Relaxed crystal structures

MnGa (P4/mmm), relaxed in OFR2:
{"group": "P4/mmm", "cell": {"a": 2.666, "c": 3.654}, "sites": [["Mn", "1a", 0, 0, 0], ["Ga", "1d", 0.5, 0.5, 0.5]]}

MnAl (C2/m), relaxed in r2SCAN:
{"group": "C2/m", "cell": {"a": 35.57, "b": 2.798, "c": 4.523, "beta": 96.92}, "sites": [["Mn", "4i", 0.0311, 0, 0.2188], ["Mn", "4i", 0.0933, 0, 0.6552], ["Mn", "4i", 0.1553, 0, 0.0935], ["Mn", "4i", 0.2178, 0, 0.5365], ["Al", "4i", 0.5311, 0, 0.7187], ["Al", "4i", 0.5932, 0, 0.1556], ["Al", "4i", 0.6555, 0, 0.5956], ["Al", "4i", 0.7178, 0, 0.0464]]}

MnNi (P21/m), relaxed in r2SCAN:
{"group": "P2_1/m", "cell": {"a": 19.054, "b": 4.126, "c": 5.046, "beta": 92.37}, "sites": [["Mn", "2e", 0.0313, 0.25, 0.1712], ["Mn", "2e", 0.0941, 0.75, 0.514], ["Mn", "2e", 0.1567, 0.25, 0.8562], ["Mn", "2e", 0.2195, 0.75, 0.199], ["Mn", "2e", 0.2823, 0.25, 0.5407], ["Mn", "2e", 0.3454, 0.75, 0.8858], ["Mn", "2e", 0.4074, 0.25, 0.2179], ["Mn", "2e", 0.468, 0.75, 0.5838], ["Ni", "2e", 0.0313, 0.25, 0.6713], ["Ni", "2e", 0.094, 0.75, 0.0143], ["Ni", "2e", 0.1566, 0.25, 0.3564], ["Ni", "2e", 0.2194, 0.75, 0.6994], ["Ni", "2e", 0.2815, 0.25, 0.0415], ["Ni", "2e", 0.3446, 0.75, 0.3846], ["Ni", "2e", 0.4052, 0.25, 0.7207], ["Ni", "2e", 0.4689, 0.75, 0.0806]]}

MnAl (P-1), relaxed in r2SCAN:
{"group": "P-1", "cell": {"a": 16.869, "b": 4.54, "c": 5.314, "alpha": 77.8, "beta": 97.64, "gamma": 84.08}, "sites": [["Mn", "2i", 0.0355, 0.214, 0.84], ["Mn", "2i", 0.1065, 0.6422, 0.5187], ["Mn", "2i", 0.1775, 0.0695, 0.1986], ["Mn", "2i", 0.2477, 0.4997, 0.8783], ["Mn", "2i", 0.3188, 0.9244, 0.558], ["Mn", "2i", 0.3912, 0.354, 0.2379], ["Mn", "2i", 0.4618, 0.7904, 0.9087], ["Al", "2i", 0.0355, 0.2141, 0.3398], ["Al", "2i", 0.1064, 0.6418, 0.0193], ["Al", "2i", 0.1774, 0.0709, 0.6985], ["Al", "2i", 0.2492, 0.4969, 0.3786], ["Al", "2i", 0.3196, 0.9283, 0.0567], ["Al", "2i", 0.3911, 0.359, 0.7437], ["Al", "2i", 0.4616, 0.7888, 0.4128]]}

MnAl (Pmma), relaxed in r2SCAN:
{"group": "Pmma", "cell": {"a": 4.361, "b": 2.837, "c": 4.546}, "sites": [["Mn", "2e", 0.25, 0, 0.3072], ["Al", "2f", 0.25, 0.5, 0.8068]]}

MnAl (Pmma), relaxed in r2SCAN:
{"group": "Pmma", "cell": {"a": 8.805, "b": 2.782, "c": 4.564}, "sites": [["Mn", "2a", 0, 0, 0], ["Mn", "2e", 0.25, 0, 0.3679], ["Al", "2d", 0, 0.5, 0.5], ["Al", "2f", 0.25, 0.5, 0.8737]]}
